Relaxed structures: P-3m1 NiTe2(0001) on P4/nmm LaCuOS(001)

6 cells of NiTe2(0001) on 5 of LaCuOS(001), with [11-20] along [100]; the film is strained by +3.0% and −0.9% in the plane and −1.3% along its normal. The learned potential PET-MAD placed the film on the substrate, for up to three pairs of terminations. DFT then relaxed up to 6 Å on each side of the interface, with the rest of the substrate held and the rest of the film rigid, and the same atoms of each slab alone.

The interface (30 Cu, 30 La, 18 Ni, 30 O, 30 S and 36 Te atoms), relaxed in r2SCAN+rVV10:
174
Lattice="3.9645 0 0 0 19.8225 0 0 0 53.76" pbc="T T F"
Cu 3.958 3.955 6.934
Cu 3.958 7.919 6.934
Cu 3.958 11.884 6.934
Cu 3.958 15.848 6.934
Cu 3.958 19.813 6.934
S 0.002 1.972 7.718
S 0.002 5.936 7.718
S 0.002 9.901 7.718
S 0.002 13.865 7.718
S 0.002 17.83 7.718
La 1.985 0.001 9.47
La 1.985 3.966 9.47
La 1.985 7.93 9.47
La 1.985 11.895 9.47
La 1.985 15.859 9.47
O 0.003 0 10.709
O 1.984 1.983 10.728
O 0.003 3.965 10.709
O 1.984 5.948 10.728
O 0.003 7.929 10.709
O 1.984 9.912 10.728
O 0.003 11.894 10.709
O 1.984 13.877 10.728
O 0.003 15.858 10.709
O 1.984 17.841 10.728
La 0.002 1.982 11.988
La 0.002 5.947 11.988
La 0.002 9.911 11.988
La 0.002 13.876 11.988
La 0.002 17.84 11.988
S 1.982 0 13.581
S 1.982 3.965 13.581
S 1.982 7.929 13.581
S 1.982 11.893 13.581
S 1.982 15.858 13.581
Cu 0 0 14.929
Cu 1.982 1.982 14.929
Cu 0 3.965 14.929
Cu 1.982 5.947 14.929
Cu 0 7.929 14.929
Cu 1.982 9.911 14.929
Cu 0 11.893 14.929
Cu 1.982 13.876 14.929
Cu 0 15.858 14.929
Cu 1.982 17.84 14.929
S 0 1.982 16.277
S 0 5.947 16.277
S 0 9.911 16.277
S 0 13.876 16.277
S 0 17.84 16.277
La 1.982 0 17.895
La 1.982 3.965 17.895
La 1.982 7.929 17.895
La 1.982 11.893 17.895
La 1.982 15.858 17.895
O 0 0 19.161
O 1.982 1.982 19.161
O 0 3.965 19.161
O 1.982 5.947 19.161
O 0 7.929 19.161
O 1.982 9.911 19.161
O 0 11.893 19.161
O 1.982 13.876 19.161
O 0 15.858 19.161
O 1.982 17.84 19.161
La 0 1.982 20.427
La 0 5.947 20.427
La 0 9.911 20.427
La 0 13.876 20.427
La 0 17.84 20.427
S 1.982 0 22.046
S 1.982 3.965 22.046
S 1.982 7.929 22.046
S 1.982 11.893 22.046
S 1.982 15.858 22.046
Cu 0 0 23.393
Cu 1.982 1.982 23.393
Cu 0 3.965 23.393
Cu 1.982 5.947 23.393
Cu 0 7.929 23.393
Cu 1.982 9.911 23.393
Cu 0 11.893 23.393
Cu 1.982 13.876 23.393
Cu 0 15.858 23.393
Cu 1.982 17.84 23.393
S 0 1.982 24.741
S 0 5.947 24.741
S 0 9.911 24.741
S 0 13.876 24.741
S 0 17.84 24.741
La 1.981 0.008 26.341
La 1.981 3.961 26.361
La 1.981 7.941 26.373
La 1.981 11.898 26.397
La 1.981 15.834 26.364
O 3.963 0.001 27.587
O 1.981 1.983 27.619
O 3.963 3.97 27.608
O 1.981 5.954 27.635
O 3.963 7.938 27.628
O 3.963 11.89 27.649
O 3.963 15.844 27.615
O 1.981 17.834 27.599
O 1.981 9.913 27.672
O 1.981 13.869 27.662
La 3.963 17.845 28.843
La 3.963 1.977 28.899
La 3.963 5.94 28.882
La 3.963 9.911 28.926
La 3.963 13.879 28.946
S 1.98 0.027 30.512
S 1.98 3.884 30.542
S 1.979 7.944 30.635
S 1.982 11.976 30.62
S 1.979 15.807 30.577
Cu 1.979 17.836 31.377
Cu 1.979 5.903 31.475
Cu 1.98 9.937 31.647
Cu 1.977 1.939 31.715
Cu 1.978 13.91 31.889
Te 3.956 1.714 33.579
Te 3.956 14.73 33.57
Te 1.971 18.117 33.842
Te 1.971 5.03 33.865
Te 3.952 8.192 33.915
Te 1.97 11.253 33.888
Ni 1.972 13.659 34.914
Ni 1.972 0.527 35.008
Ni 3.953 3.837 35.041
Ni 3.953 16.982 35.01
Ni 1.97 7.136 35.245
Ni 3.952 10.353 35.258
Te 1.971 2.696 36.305
Te 3.954 12.672 36.305
Te 1.971 15.868 36.251
Te 3.954 19.255 36.336
Te 3.953 5.993 36.451
Te 1.97 9.315 36.541
Te 3.954 1.692 39.008
Te 1.972 4.996 39.008
Te 3.954 8.3 39.008
Te 1.972 11.603 39.008
Te 3.954 14.907 39.008
Te 1.972 18.211 39.008
Ni 1.972 0.606 40.295
Ni 3.954 3.91 40.295
Ni 1.972 7.214 40.295
Ni 3.954 10.518 40.295
Ni 1.972 13.821 40.295
Ni 3.954 17.125 40.295
Te 1.973 2.823 41.579
Te 3.956 6.127 41.579
Te 1.973 9.43 41.579
Te 3.956 12.734 41.579
Te 1.973 16.038 41.579
Te 3.956 19.342 41.579
Te 3.945 1.782 44.279
Te 1.962 5.085 44.279
Te 3.945 8.389 44.279
Te 1.962 11.693 44.279
Te 3.945 14.997 44.279
Te 1.962 18.3 44.279
Ni 1.964 0.707 45.54
Ni 3.947 4.01 45.54
Ni 1.964 7.314 45.54
Ni 3.947 10.618 45.54
Ni 1.964 13.922 45.54
Ni 3.947 17.226 45.54
Te 1.965 2.937 46.844
Te 3.947 6.241 46.844
Te 1.965 9.544 46.844
Te 3.947 12.848 46.844
Te 1.965 16.152 46.844
Te 3.947 19.456 46.844

The strained slab of P-3m1 NiTe2(0001) alone (18 Ni and 36 Te atoms), relaxed in r2SCAN+rVV10:
54
Lattice="3.9645 0 0 0 19.8225 0 0 0 26.88" pbc="T T F"
Te 3.951 1.584 6.922
Te 1.969 4.887 6.922
Te 3.951 8.191 6.922
Te 1.969 11.495 6.922
Te 3.951 14.799 6.922
Te 1.969 18.102 6.922
Ni 1.969 0.502 8.219
Ni 3.951 3.805 8.219
Ni 1.969 7.109 8.219
Ni 3.951 10.413 8.219
Ni 1.969 13.717 8.219
Ni 3.951 17.02 8.219
Te 1.969 2.719 9.497
Te 3.951 6.022 9.497
Te 1.969 9.326 9.497
Te 3.951 12.63 9.497
Te 1.969 15.934 9.497
Te 3.951 19.237 9.497
Te 3.953 1.695 12.157
Te 1.971 4.999 12.157
Te 3.953 8.303 12.157
Te 1.971 11.607 12.157
Te 3.953 14.91 12.157
Te 1.971 18.214 12.157
Ni 1.97 0.61 13.444
Ni 3.952 3.913 13.444
Ni 1.97 7.217 13.444
Ni 3.952 10.521 13.444
Ni 1.97 13.825 13.444
Ni 3.952 17.128 13.444
Te 1.972 2.826 14.728
Te 3.954 6.13 14.728
Te 1.972 9.434 14.728
Te 3.954 12.738 14.728
Te 1.972 16.041 14.728
Te 3.954 19.345 14.728
Te 3.943 1.785 17.427
Te 1.961 5.089 17.427
Te 3.943 8.393 17.427
Te 1.961 11.696 17.427
Te 3.943 15 17.427
Te 1.961 18.304 17.427
Ni 1.963 0.71 18.689
Ni 3.945 4.014 18.689
Ni 1.963 7.318 18.689
Ni 3.945 10.621 18.689
Ni 1.963 13.925 18.689
Ni 3.945 17.229 18.689
Te 1.963 2.94 19.992
Te 3.946 6.244 19.992
Te 1.963 9.548 19.992
Te 3.946 12.852 19.992
Te 1.963 16.155 19.992
Te 3.946 19.459 19.992
